Relaxed structures: Zn2PtO4

In Zn2PtO4, a fraction x of the Zn atoms was replaced by Sr. Every composition used one cell of 7 atoms with 2 of these sites, and the atoms and the lattice relaxed.

Zn2PtO4 (Cmmm), relaxed in r2SCAN+D3(BJ) (our DFT code):
{"group": "Cmmm", "cell": {"a": 5.956, "b": 8.627, "c": 3.058}, "sites": [["O", "4g", 0.2207, 0.5, 0], ["O", "4j", 0, 0.2663, 0.5], ["Pt", "2c", 0, 0.5, 0.5], ["Zn", "4e", 0.25, 0.25, 0]]}

Zn2PtO4 (Cmmm), relaxed in OFR2 (VASP):
{"group": "Cmmm", "cell": {"a": 5.992, "b": 8.672, "c": 3.071}, "sites": [["O", "4g", 0.2203, 0.5, 0], ["O", "4j", 0, 0.2665, 0.5], ["Pt", "2c", 0, 0.5, 0.5], ["Zn", "4e", 0.25, 0.25, 0]]}

Zn2PtO4 (Cmmm), relaxed in HSE06 (our DFT code):
{"group": "Cmmm", "cell": {"a": 6.035, "b": 8.676, "c": 3.054}, "sites": [["O", "4g", 0.2146, 0.5, 0], ["O", "4j", 0, 0.2694, 0.5], ["Pt", "2c", 0, 0.5, 0.5], ["Zn", "4e", 0.25, 0.25, 0]]}

SrZnPtO4 (P2/m), relaxed in PBEsol (our DFT code):
{"group": "P2/m", "cell": {"a": 5.345, "b": 3.201, "c": 5.895, "beta": 108.38}, "sites": [["O", "2m", 0.2872, 0, 0.3255], ["O", "2n", 0.2473, 0.5, 0.6956], ["Pt", "1h", 0.5, 0.5, 0.5], ["Sr", "1d", 0.5, 0, 0], ["Zn", "1c", 0, 0, 0.5]]}

SrZnPtO4 (P2/m), relaxed in r2SCAN+D3(BJ) (our DFT code):
{"group": "P2/m", "cell": {"a": 5.304, "b": 3.194, "c": 5.943, "beta": 108.51}, "sites": [["O", "2m", 0.2849, 0, 0.3233], ["O", "2n", 0.2457, 0.5, 0.6949], ["Pt", "1h", 0.5, 0.5, 0.5], ["Sr", "1d", 0.5, 0, 0], ["Zn", "1c", 0, 0, 0.5]]}

SrZnPtO4 (P2/m), relaxed in OFR2 (VASP):
{"group": "P2/m", "cell": {"a": 5.343, "b": 3.213, "c": 5.913, "beta": 108.48}, "sites": [["O", "2m", 0.285, 0, 0.324], ["O", "2n", 0.2455, 0.5, 0.6959], ["Pt", "1h", 0.5, 0.5, 0.5], ["Sr", "1d", 0.5, 0, 0], ["Zn", "1c", 0, 0, 0.5]]}

SrZnPtO4 (P2/m), relaxed in HSE06 (our DFT code):
{"group": "P2/m", "cell": {"a": 5.335, "b": 3.183, "c": 5.967, "beta": 108.2}, "sites": [["O", "2m", 0.2898, 0, 0.3261], ["O", "2n", 0.2496, 0.5, 0.6941], ["Pt", "1h", 0.5, 0.5, 0.5], ["Sr", "1d", 0.5, 0, 0], ["Zn", "1c", 0, 0, 0.5]]}

Sr2PtO4 (Cmmm), relaxed in r2SCAN+D3(BJ) (our DFT code):
{"group": "Cmmm", "cell": {"a": 7.326, "b": 9.596, "c": 3.314}, "sites": [["O", "4g", 0.1717, 0.5, 0], ["O", "4j", 0, 0.2838, 0.5], ["Pt", "2c", 0, 0.5, 0.5], ["Sr", "4e", 0.25, 0.25, 0]]}

Sr2PtO4 (Cmmm), relaxed in HSE06 (our DFT code):
{"group": "Cmmm", "cell": {"a": 7.354, "b": 9.603, "c": 3.298}, "sites": [["O", "4g", 0.1697, 0.5, 0], ["O", "4j", 0, 0.2856, 0.5], ["Pt", "2c", 0, 0.5, 0.5], ["Sr", "4e", 0.25, 0.25, 0]]}
